Relaxed structures: amorphous Zn64Zr25Ga11 oxide

A learned potential made each cell by melting and quenching, and DFT then relaxed it at 0 K.

A cell of the glass, with its volume free (Ga4O56Zn28Zr11), relaxed in r2SCAN+rVV10:
99
Lattice="10.6524 0 0 0 10.6524 0 0 0 10.6524" pbc="T T T"
O 4.133 2.256 0.187
O 5.348 5.137 0.203
O 9.885 10.212 0.535
O 0.814 2.063 0.658
Zr 1.754 6.177 0.653
Zr 6.429 6.827 0.665
O 0.411 7.719 0.721
O 7.893 8.443 0.728
Zn 1.18 0.084 0.904
O 2.517 4.3 1.005
O 10.577 5.125 1.248
Zn 8.221 3.74 1.369
O 6.536 10.483 1.382
Zr 4.476 3.706 1.549
O 8.719 1.544 1.749
Zn 3.472 8.315 1.692
O 7.677 5.768 1.927
O 6.434 3.288 2.035
Zn 0.793 3.525 1.996
O 5.253 7.635 2.022
O 2.325 9.826 2.202
Zn 9.542 6.385 2.271
Zr 8.432 9.919 2.287
Zn 6.039 1.408 2.374
O 2.149 6.934 2.635
O 9.633 8.285 2.848
Zn 0.905 8.512 2.817
O 4.149 1.961 2.968
O 4.076 4.738 3.274
O 8.89 3.665 3.449
Zn 7.098 4.562 3.45
O 9.963 0.135 3.513
Zn 3.301 0.278 3.516
Ga 8.968 1.791 3.644
O 1.191 3.982 3.84
O 7.297 0.913 3.876
Zn 5.585 8.028 3.875
O 7.344 8.909 3.991
Zn 2.935 3.093 4.113
Zn 1.478 5.953 4.132
O 10.015 6.06 4.242
O 4.54 9.716 4.465
Zn 8.879 7.718 4.582
O 1.946 1.194 4.693
O 1.353 8.912 4.824
Ga 0.543 10.62 4.872
Ga 4.599 5.199 4.978
O 6.32 4.623 5.106
Zr 10.057 4.235 5.2
O 9.865 2.155 5.294
O 4.676 7.028 5.32
Zr 6.289 10.487 5.286
Zn 3.045 8.15 5.489
O 3.456 4.031 5.896
O 1.724 6.539 6.048
O 5.1 1.125 6.365
Zn 1.524 2.151 6.359
O 9.201 7.786 6.458
Zn 0.484 8.114 6.56
O 10.445 10.354 6.553
O 0.838 3.861 6.679
O 8.847 4.639 6.732
O 6.44 8.976 6.658
O 7.654 0.75 6.804
Zn 6.963 4.278 6.87
Zn 9.444 1.464 7.028
Zn 8.485 9.498 7.057
Zn 4.059 2.636 7.153
Zn 3.923 10.473 7.184
O 3.482 8.664 7.418
O 2.546 1.101 7.584
Zr 2.146 5.162 7.579
Zn 8.555 6.376 7.633
O 6.632 6.039 7.716
Zr 5.357 7.516 7.659
O 5.869 3.172 8.024
O 3.966 6.026 7.993
Ga 6.452 1.408 8.111
Zn 0.991 0.007 8.3
O 0.601 8.589 8.513
O 3.073 3.598 8.648
O 10.402 1.482 8.666
O 5.254 0.087 8.885
O 8.375 9.426 8.948
Zn 4.853 4.581 9.081
Zn 2.497 8.469 9.158
O 1.13 5.598 9.291
O 8.91 6.587 9.533
O 5.841 8.035 9.635
O 7.518 1.16 9.661
Zn 3.739 0.713 9.91
Zn 9.997 5.037 9.927
O 2.203 10.305 9.927
Zr 9.788 8.359 10.001
Zr 6.78 9.862 10.105
Zn 2.222 2.897 10.209
O 8.936 3.532 10.283
Zr 9.399 1.59 10.409
O 3.141 7.45 10.615

A cell of the glass, with its volume free (Ga6O56Zn27Zr10), relaxed in r2SCAN+rVV10:
99
Lattice="10.6761 0 0 0 10.6761 0 0 0 10.6761" pbc="T T T"
O 6.84 6.259 0.017
O 10.313 1.85 0.265
Zn 7.861 10.148 0.528
O 4.597 1.233 0.912
O 4.232 4.281 0.999
O 1.179 5.274 1.101
Zr 10.478 3.757 1.303
Zn 7.712 4.982 1.254
O 1.031 8.1 1.263
Zn 5.476 2.891 1.449
Zn 3.028 7.655 1.398
Zn 5.11 10.118 1.417
Zn 2.665 1.299 1.515
O 7.419 3.007 1.517
Zn 6.239 7.291 1.486
Zn 10.28 0.259 1.646
O 6.728 9.085 1.688
O 1.725 2.971 1.994
Ga 2.785 4.575 2.101
O 9.453 5.476 2.075
O 8.464 0.4 2.248
O 3.746 9.136 2.386
Zr 0.37 6.779 2.602
O 1.093 0.174 2.755
O 6.567 5.967 2.843
O 2.796 6.332 2.81
O 9.788 2.727 2.943
Zr 7.765 1.942 3.435
O 9.493 7.967 3.354
O 3.215 1.161 3.54
O 5.895 2.97 3.484
Zn 7.853 9.569 3.483
Zn 1.271 1.996 3.656
Zr 2.53 9.778 3.84
O 3.555 4.158 3.876
O 0.802 5.183 3.893
Zn 8.082 6.685 3.867
O 6.643 0.421 4.128
Zn 5.497 5.019 4.141
Ga 4.281 2.457 4.227
O 1.513 7.966 4.269
Zn 10.063 3.974 4.412
O 7.158 8.231 4.847
Zr 2.494 5.793 4.9
Zn 10.519 8.842 4.9
Zn 5.301 8.14 4.969
O 8.732 5.279 5.078
O 9.26 10.358 5.146
O 4.098 9.627 5.24
O 4.35 6.56 5.331
O 8.634 2.413 5.373
O 0.717 2.712 5.352
Zn 5.558 0.24 5.682
O 1.295 10.461 5.653
O 4.594 1.893 5.934
O 6.103 4.424 5.923
Zr 10.357 1.085 6.132
Zn 9.939 6.158 6.299
Zn 8.163 9.064 6.334
O 3.118 4.221 6.464
O 1.177 5.887 6.52
Zr 7.951 4.021 6.602
O 9.83 8.044 6.624
Zn 2.757 9.94 6.813
Zr 4.867 3.376 7.25
Zr 1.31 3.785 7.342
Zn 4.125 6.688 7.338
O 6.785 10.22 7.268
O 9.949 4.202 7.393
O 2.804 8.06 7.525
O 6.909 2.624 7.715
Zn 0.855 7.802 7.653
O 1.018 1.757 7.796
O 4.116 0.022 7.938
O 9.39 0.743 7.933
O 7.811 5.587 7.992
O 5.787 7.732 7.992
Ga 7.583 0.979 8.183
O 4.871 5.219 8.447
Ga 5.429 9.454 8.411
Ga 6.379 6.23 8.942
O 4.333 2.567 9.021
O 1.124 9.449 8.954
O 1.916 4.304 9.143
Zn 9.433 5.358 9.059
O 0.009 6.803 9.229
Zr 0.413 0.645 9.421
Zn 2.924 8.719 9.454
Ga 4.005 0.885 9.716
Zn 3.756 4.297 9.858
O 7.226 0.844 9.972
Zn 1.617 6.02 10.022
O 4.674 9.657 10.125
O 2.231 0.813 10.346
O 3.242 7.023 10.298
O 9.115 4.106 10.434
Zn 10.654 8.37 10.352
Zn 8.313 2.308 10.61
O 9.71 9.988 10.611

A cell of the glass, with its volume free (Ga4O55Zn27Zr11), relaxed in r2SCAN+rVV10:
97
Lattice="10.6553 0 0 0 10.6553 0 0 0 10.6553" pbc="T T T"
O 2.53 1.981 0.018
Ga 3.808 3.324 0.092
Zn 9.165 3.888 0.158
Zn 4.957 9.179 0.324
O 0.259 4.688 0.389
Zn 3.9 6.451 0.412
O 9.585 2.043 0.532
Zr 7.368 7.09 0.572
O 2.953 4.776 0.729
O 0.781 10.369 0.824
O 6.201 10.6 0.843
Zn 1.995 8.614 0.896
O 5.334 2.759 1.006
O 8.456 5.431 1.3
O 8.22 8.857 1.317
Zn 10.316 6.262 1.413
Zn 2.02 1.027 1.597
O 3.846 8.086 1.704
Zn 1.509 4.219 1.956
Zn 10.034 9.468 1.967
O 0.545 7.912 2.081
Zn 9.883 2.043 2.438
O 6.431 6.859 2.412
O 1.125 2.45 2.743
Zr 7.151 10.179 2.683
Ga 5.392 2.732 2.847
O 9.196 0.293 2.976
Zn 7.521 5.301 2.971
O 0.34 5.366 3.04
Zn 4.642 6.741 3.047
O 2.723 0.339 3.24
O 6.553 1.374 3.321
O 3.723 3.101 3.431
Zn 3.68 9.378 3.357
O 2.958 6.015 3.614
O 5.553 9.393 3.556
O 9.11 3.306 3.673
Zn 1.398 7.253 3.781
O 6.378 3.984 3.873
Zr 2.418 1.962 4.343
O 8.131 9.016 4.339
Zn 7.653 2.401 4.546
Zr 10.018 4.803 4.659
Zn 6.503 8.23 4.829
Zn 9.241 0.054 4.946
O 8.129 5.744 4.861
O 2.647 8.661 4.872
O 5.242 6.737 5.081
Ga 2.908 5.155 5.223
O 1.391 4.006 5.326
O 0.16 6.685 5.312
Zn 9.352 7.959 5.427
O 10.583 9.541 5.557
Zr 6.265 5.043 5.719
O 0.977 1.429 5.843
O 4.344 4.225 5.882
O 3.709 1.24 5.998
O 8.31 1.314 6.015
Ga 3.931 7.886 6.065
Zr 1.505 10.101 6.545
O 9.423 4.011 6.622
O 2.95 6.405 6.646
O 5.68 8.805 6.568
O 6.442 3.235 6.845
Zn 1.109 6.772 7.007
Zn 4.831 10.469 7.028
Zr 0.731 3.028 7.15
Zr 4.353 2.756 7.336
O 8.691 7.594 7.261
O 3.295 9.231 7.313
O 6.768 5.875 7.557
Zr 8.127 2.364 7.726
O 2.492 3.258 7.926
Zn 6.756 7.877 7.901
O 0.863 8.49 7.868
O 0.41 5.281 8.11
Zr 9 5.659 8.059
O 1.363 0.491 8.36
O 4.767 1.025 8.545
O 10.059 2.267 8.477
Zn 9.814 8.362 8.741
Zn 2.587 8.443 8.895
O 7.411 1.205 9.123
O 8.084 4.144 9.136
O 4.801 3.591 9.19
Zn 6.201 4.866 9.206
Zn 3.042 0.651 9.34
O 9.421 10.038 9.474
O 6.525 8.495 9.736
Zn 1.462 5.368 9.768
O 9.015 6.815 9.776
Zr 10.625 0.84 9.926
O 2.283 7.068 10.136
Zn 7.619 10.095 10.11
Zn 5.904 1.544 10.25
O 3.252 9.658 10.298
O 5.704 6.113 10.548

A cell of the glass, with its volume free (Ga4O55Zn27Zr11), relaxed in r2SCAN+rVV10:
97
Lattice="10.5983 0 0 0 10.5983 0 0 0 10.5983" pbc="T T T"
O 9.267 2.607 0.076
O 0.012 5.198 0.321
Zn 0.43 2.022 0.555
O 2.046 3.23 0.602
Zn 8.01 1.184 0.659
Zn 6.909 5.769 0.731
O 2.408 6.292 0.777
O 5.23 6.641 0.831
Zn 5.335 10.498 0.897
Zr 0.285 7.065 1.237
Zn 9.256 4.176 1.281
O 3.607 0.715 1.368
O 3.818 8.721 1.428
O 1.125 8.973 1.391
O 6.532 9.101 1.7
Ga 2.7 2.213 2
O 7.719 4.905 2.117
O 1.181 1.081 2.257
O 8.514 0.5 2.417
O 9.344 7.869 2.394
Zn 2.685 5.341 2.53
Zr 5.114 7.54 2.659
Zr 2.477 9.737 2.655
O 9.689 3.28 3.005
Zn 10.025 1.385 3.122
O 0.9 6.084 3.112
Zr 7.936 9.303 3.208
O 2.705 3.413 3.392
O 4.308 5.849 3.434
Zn 7.888 4.074 3.8
Zn 0.054 4.609 3.962
O 6.709 7.68 3.961
O 3.829 8.562 3.992
O 3.163 0.588 4.128
Zn 10.213 7.412 4.142
O 1.223 8.876 4.08
O 6.423 10.486 4.157
Zn 6.623 1.659 4.42
O 6.046 3.457 4.598
O 0.069 1.078 4.947
Zn 4.356 4.522 4.892
O 8.925 5.562 4.851
O 9.16 9.281 4.93
Zn 4.714 10.058 4.924
Zr 2.202 2.061 5.052
Zn 2.702 7.462 5.182
Zn 7.038 6.422 5.3
O 8.134 2.572 5.417
O 0.573 3.587 5.585
Zr 0.522 9.751 5.753
Ga 9.804 2.356 6.043
O 3.025 5.737 6.007
O 3.534 3.028 6.084
O 0.14 7.26 6.06
Ga 6.825 3.564 6.481
O 5.937 5.279 6.523
Ga 9.502 5.893 6.649
O 2.152 8.672 6.639
O 1.789 0.745 6.687
Zn 8.348 8.971 6.658
Zn 1.579 4.738 6.825
O 4.874 10.185 6.791
O 8.028 7.126 6.991
O 8.336 4.513 7.431
O 10.281 9.411 7.609
Zn 3.124 10.073 7.591
O 7.531 10.344 7.63
Zn 4.136 5.64 7.654
O 9.729 1.976 7.845
O 6.106 2.423 7.76
Zn 3.677 2.788 7.997
O 0.241 5.682 8.02
Zr 0.985 7.679 8.127
Zn 1.073 1.646 8.266
Zr 5.801 0.379 8.37
O 1.704 3.454 8.351
Zn 9.177 0.224 8.529
Zr 6.997 6.106 8.497
O 5.205 6.972 8.623
O 3.778 1.055 8.828
O 2.578 6.46 8.83
Zn 8.779 3.428 8.993
O 4.129 4.267 9.205
O 2.612 9.02 9.282
Zn 5.671 3.176 9.743
O 7.122 4.458 9.76
O 5.436 9.416 9.774
O 0.905 0.642 9.896
Zr 1.79 4.814 9.915
O 0.068 7.799 9.919
O 7.781 7.067 10.018
Zr 3.911 7.627 10.133
Zn 2.778 0.154 10.235
O 8.72 10.185 10.297
Zn 7.291 8.835 10.429
O 6.248 1.426 10.454
Zn 10.561 9.664 10.591

A cell of the glass, with its volume free (Ga6O57Zn28Zr10), relaxed in r2SCAN+rVV10:
101
Lattice="10.8371 0 0 0 10.8371 0 0 0 10.8371" pbc="T T T"
O 2.667 1.15 0.053
O 8.265 3.534 0.081
O 3.083 4.145 0.215
O 0.497 3.08 0.265
Zn 4.655 5.202 0.333
O 10.555 0.262 0.626
Zn 4.12 2.363 0.673
O 5.065 10.327 0.659
Zn 5.429 8.425 0.771
Ga 1.037 1.483 0.902
Zn 1.195 4.829 0.933
Zr 1.355 8.245 0.908
Zn 9.048 8.888 0.863
Zn 7.48 6.443 0.985
O 5.626 3.583 1.159
O 5.431 6.576 1.328
O 7.185 1.174 1.565
O 7.327 8.367 1.599
O 2.015 6.523 1.713
Zn 9.113 0.757 1.778
Zr 7.441 3.299 2.006
O 8.15 5.196 2.334
O 10.048 7.417 2.422
Zn 5.617 0.291 2.509
O 1.435 9.475 2.505
O 4.09 1.521 2.611
O 1.202 1.633 2.727
O 9.143 9.917 2.776
O 9.084 2.359 3.032
O 0.403 4.755 3.013
Zn 2.475 0.323 3.177
O 3.827 4.845 3.231
Ga 9.644 5.796 3.243
O 5.224 9.266 3.2
Zn 5.15 6.312 3.271
Zn 0.072 2.868 3.618
Ga 4.4 3.123 3.56
Zr 7.334 8.865 3.551
Zr 2.09 5.901 3.656
Zr 10.667 8.926 3.75
O 6.261 3.066 3.858
O 6.59 7.083 4.226
O 6.955 10.777 4.346
Zn 8.056 1.456 4.367
O 3.553 7.225 4.481
O 0.795 7.275 4.548
Ga 4.186 8.94 4.676
O 8.872 8.396 4.916
O 2.952 10.337 4.893
O 3.297 2.848 5.03
O 9.204 5.508 5.087
O 0.081 2.947 5.543
O 0.044 9.904 5.541
Zn 3.751 1.082 5.655
O 1.77 5.23 5.768
Zn 7.379 6.319 5.783
Zn 6.296 3.069 5.873
O 8.129 2.339 6.065
Zn 10.807 6.204 6.05
Zn 6.387 10.598 6.235
Zn 9.331 3.862 6.256
Zn 2.699 6.811 6.345
O 5.146 9.083 6.299
Zr 1.792 3.24 6.499
O 6.196 4.858 6.544
O 5.411 1.423 6.557
Zr 9.32 8.853 6.843
Zr 1.445 10.239 6.935
O 2.184 1.253 6.983
O 2.425 8.537 7.162
O 7.968 10.331 7.28
O 7.711 7.515 7.402
Zn 8.63 1.263 7.539
O 10.465 7.319 7.538
Ga 4.868 4.917 7.839
O 4.003 6.523 7.753
O 3.662 3.494 7.945
O 8.944 4.527 8.039
Zr 4.333 8.548 8.076
O 10.684 10.041 8.091
O 0.845 3.623 8.24
Zn 4.417 1.602 8.258
Zn 7.579 5.796 8.556
O 3.781 10.529 8.569
O 9.547 1.768 9.037
Zn 7.442 8.485 9.206
Zn 2.258 3.735 9.449
O 5.884 4.998 9.4
Zn 10.178 6.946 9.425
Zr 9.946 3.691 9.635
O 5.567 8.356 9.582
Zn 9.923 10.778 9.689
O 5.511 1.739 9.853
Zn 6.562 3.306 10.052
O 8.231 6.858 10.092
O 8.139 10.011 10.192
O 0.081 5.439 10.287
Ga 3.571 10.458 10.419
O 2.814 8.779 10.548
Zn 6.679 0.344 10.623
O 10.596 8.451 10.623

A cell of the glass, with its volume free (Ga4O55Zn27Zr11), relaxed in r2SCAN+rVV10:
97
Lattice="10.7252 0 0 0 10.7252 0 0 0 10.7252" pbc="T T T"
O 6.807 10.558 0.295
O 6.685 7.732 0.725
O 6.09 2.165 0.795
O 5.008 5.338 0.758
Zn 5.187 9.221 0.826
Ga 2.038 2.173 0.899
Zn 2.982 5.259 0.871
O 1.448 6.345 0.873
Zn 0.004 10.195 1.118
O 3.851 7.82 1.222
Ga 2.062 8.075 1.172
Zr 7.988 1.278 1.32
Zn 8.563 4.542 1.272
O 3.195 3.43 1.541
Zn 5.218 3.616 1.61
O 1.231 0.863 1.871
Zn 7.654 8.982 2.074
O 8.706 2.961 2.233
O 8.99 10.367 2.171
Zr 5.414 6.74 2.313
O 7.34 5.64 2.427
O 1.001 8.781 2.514
O 5.789 8.885 2.712
O 3.865 5.87 3.237
O 7.017 1.104 3.278
O 1.183 3.232 3.365
O 5.402 3.485 3.518
Zn 7.323 3.167 3.633
Zn 3.284 3.699 3.563
O 8.551 8.177 3.695
Zr 1.327 1.28 3.892
O 10.259 6.291 3.915
Zn 5.258 1.543 3.974
Zr 10.545 8.399 4.01
O 3.316 1.576 4.064
Zn 0.714 4.859 4.199
Zr 8.137 6.201 4.198
Zn 8.347 0.032 4.278
O 6.087 6.776 4.465
Zn 5.64 8.896 4.625
O 10.316 10.42 4.603
O 8.377 4.231 4.836
O 3.817 8.263 4.933
O 2.654 4.746 5.173
Zr 4.132 6.183 5.294
O 0.436 2.102 5.597
O 7.022 9.771 5.571
O 1.889 10.679 5.557
O 0.651 8.064 5.84
O 8.657 1.308 5.9
O 5.395 1.703 5.962
Zn 3.562 0.945 6.204
Zr 9.391 3.166 6.266
Zn 1.716 3.51 6.346
O 0.135 4.674 6.338
O 8.466 6.737 6.328
Zr 2.573 8.87 6.415
Zn 6.925 0.758 6.621
O 5.301 5.099 6.596
Zr 10.698 0.266 6.662
Zn 10.432 6.531 6.734
Zn 8.007 8.614 6.776
Zn 4.943 3.271 6.98
O 3.132 6.99 7.046
Zn 7.054 5.648 7.127
O 4.041 10.016 7.224
O 3.045 2.562 7.306
O 8.052 3.877 7.542
O 9.349 9.767 7.609
O 10.335 1.949 7.942
O 1.34 9.95 7.997
O 6.821 8.043 8.292
Zn 5.479 9.363 8.255
Zn 2.175 6.108 8.371
O 6.701 0.385 8.503
O 0.411 6.809 8.586
O 5.537 2.979 8.941
Zn 0.086 8.778 9.014
Zn 2.472 2.96 9.079
Ga 7.289 3.639 9.159
O 6.715 5.442 9.165
O 3.019 4.83 9.444
Zn 8.31 10.243 9.395
Zn 4.897 4.997 9.534
Zn 2.576 10.339 9.512
Ga 10.089 2.162 9.731
Zr 7.727 7.166 9.939
O 4.459 9.912 9.907
Zr 5.39 1.094 9.981
O 9.171 8.535 10.058
O 3.196 1.45 10.214
O 8.429 2.855 10.315
O 0.899 2.982 10.345
Zn 0.077 6.101 10.385
O 9.593 0.596 10.568
O 9.019 5.678 10.59
O 1.343 9.245 10.616
